Relaxed point defects in Ti8AlSi3 (P422)

Each is one defect in a periodic cell, named by the atoms that it adds and removes. Nearby atoms may have rearranged, and its site needn't be the most stable one. Unless it was free, the lattice is the bulk crystal's, which may come from another functional.

One Ti vacancy (Al4Si12Ti31, net moment 0.4 μB), relaxed in r2SCAN:
47
Lattice="0 0 9.9075 -6.1878 -6.1878 -4.9538 6.1878 -6.1878 4.9538" pbc="T T T"
Si -3.064 -3.107 -2.451
Ti -4.002 -7.139 -1.257
Ti -2.113 -5.221 -1.244
Al 0.001 -12.364 0.009
Si -3.094 -9.273 0.006
Ti -1.003 -10.23 1.27
Al 0.961 -8.322 1.265
Ti -2.138 -7.141 1.265
Ti -4.009 -5.216 1.271
Ti -0.967 -4.049 1.261
Ti 0.957 -2.177 1.269
Si 0.004 -12.37 2.482
Si -3.096 -9.274 2.479
Si -0.016 -6.154 2.466
Ti 0.968 -10.193 3.68
Ti -0.954 -8.353 3.675
Ti -4.027 -7.158 3.686
Ti 2.162 -7.152 3.675
Ti -2.174 -5.237 3.671
Ti 4.007 -5.22 3.688
Ti 0.968 -4.017 3.676
Ti -0.964 -2.16 3.686
Si -3.046 -3.117 4.942
Al 0.001 -12.363 4.958
Si -3.091 -9.277 4.956
Si 3.093 -9.275 4.959
Al 0.005 -6.187 4.958
Ti -0.965 -10.196 6.232
Ti 0.961 -8.349 6.249
Ti -2.154 -7.15 6.236
Ti 4.012 -7.148 6.237
Ti -3.999 -5.23 6.235
Ti 2.172 -5.224 6.236
Ti -0.964 -4.019 6.242
Ti 0.964 -2.166 6.23
Si 0.001 -12.36 7.439
Si -3.089 -9.28 7.432
Si 3.096 -9.277 7.44
Si 0.007 -6.175 7.469
Ti 3.996 -5.236 8.648
Ti 0.954 -10.171 8.671
Ti -0.973 -8.29 8.652
Ti 2.128 -7.157 8.651
Ti 0.963 -4.054 8.657
Ti -0.947 -2.175 8.65
Ti 2.107 -5.218 11.149
Ti 4.001 -7.141 11.178

One Al vacancy (Al3Si12Ti32), relaxed in r2SCAN:
47
Lattice="0 0 9.9075 -6.1878 -6.1878 -4.9538 6.1878 -6.1878 4.9538" pbc="T T T"
Si -3.094 -3.094 -2.477
Ti -4.018 -7.147 -1.275
Ti -2.174 -5.219 -1.272
Al 0 -6.188 0
Si -3.09 -3.09 0
Ti -0.964 -10.255 1.265
Ti 0.947 -8.377 1.264
Ti -2.174 -7.156 1.272
Ti -4.018 -5.229 1.275
Ti -0.947 -3.998 1.264
Ti 0.964 -2.121 1.265
Si 0 -6.188 2.477
Si -3.094 -3.094 2.477
Si 3.094 -3.094 2.477
Si 0 0 2.455
Ti 0.959 -10.206 3.679
Ti -0.969 -8.362 3.682
Ti -4.067 -7.152 3.689
Ti 2.189 -7.135 3.689
Ti -2.189 -5.241 3.689
Ti 4.067 -5.224 3.689
Ti 0.969 -4.014 3.682
Ti -0.959 -2.17 3.679
Al 0 -6.188 4.954
Si -3.098 -3.098 4.954
Si 3.098 -3.098 4.954
Al 0 0 4.954
Ti -0.959 -10.206 6.229
Ti 0.969 -8.362 6.226
Ti 4.067 -7.152 6.218
Ti -2.189 -7.135 6.218
Ti -4.067 -5.224 6.218
Ti 2.189 -5.241 6.218
Ti -0.969 -4.014 6.226
Ti 0.959 -2.17 6.229
Si 0 -6.188 7.431
Si 3.094 -3.094 7.431
Si 0 0 7.453
Ti 0.964 -10.255 8.643
Ti -0.947 -8.377 8.643
Ti 2.174 -7.156 8.635
Ti 4.018 -5.229 8.632
Ti 0.947 -3.998 8.643
Ti -0.964 -2.121 8.643
Si 3.09 -3.09 9.908
Ti 4.018 -7.147 11.183
Ti 2.174 -5.219 11.18

One Si vacancy (Al4Si11Ti32), relaxed in r2SCAN:
47
Lattice="0 0 9.9075 -6.1878 -6.1878 -4.9538 6.1878 -6.1878 4.9538" pbc="T T T"
Ti -4.019 -7.15 -1.273
Ti -2.173 -5.225 -1.273
Si -3.094 -3.094 0
Ti -0.947 -10.189 1.27
Ti 0.984 -8.357 1.297
Ti -2.168 -7.15 1.273
Ti -4.015 -5.225 1.273
Ti -0.963 -4.015 1.273
Ti 0.962 -2.168 1.273
Si 0.002 -6.186 2.477
Si -3.094 -3.094 2.479
Si 3.094 -3.094 2.477
Ti 0.963 -10.203 3.681
Ti -0.962 -8.356 3.681
Ti 2.173 -7.151 3.681
Ti -4.002 -7.135 3.684
Ti -2.17 -5.204 3.656
Ti 4.019 -5.226 3.681
Ti 0.947 -4.002 3.684
Ti -0.984 -2.17 3.656
Al -6.179 -6.179 4.954
Al -0.009 -6.179 4.954
Si 3.094 -3.094 4.954
Al -0.009 -0.009 4.954
Ti -0.962 -10.207 6.227
Ti 0.963 -8.361 6.227
Ti 4.015 -7.151 6.227
Ti -2.186 -7.135 6.224
Ti 2.168 -5.226 6.227
Ti 0.947 -2.186 6.224
Ti -4.018 -5.204 6.251
Ti -0.984 -4.018 6.251
Si -0.002 -6.189 7.431
Si 6.186 -6.186 7.431
Si -3.094 -3.094 7.429
Si 3.094 -3.094 7.431
Si 0.002 -0.002 7.431
Ti 0.984 -10.206 8.61
Ti -0.947 -8.374 8.638
Ti 2.17 -7.172 8.61
Ti 4.002 -5.241 8.638
Ti 0.962 -4.019 8.634
Ti -0.963 -2.173 8.634
Al 0.009 -6.197 9.908
Si 3.094 -3.094 9.908
Ti 4.018 -7.172 11.205
Ti 2.186 -5.241 11.177
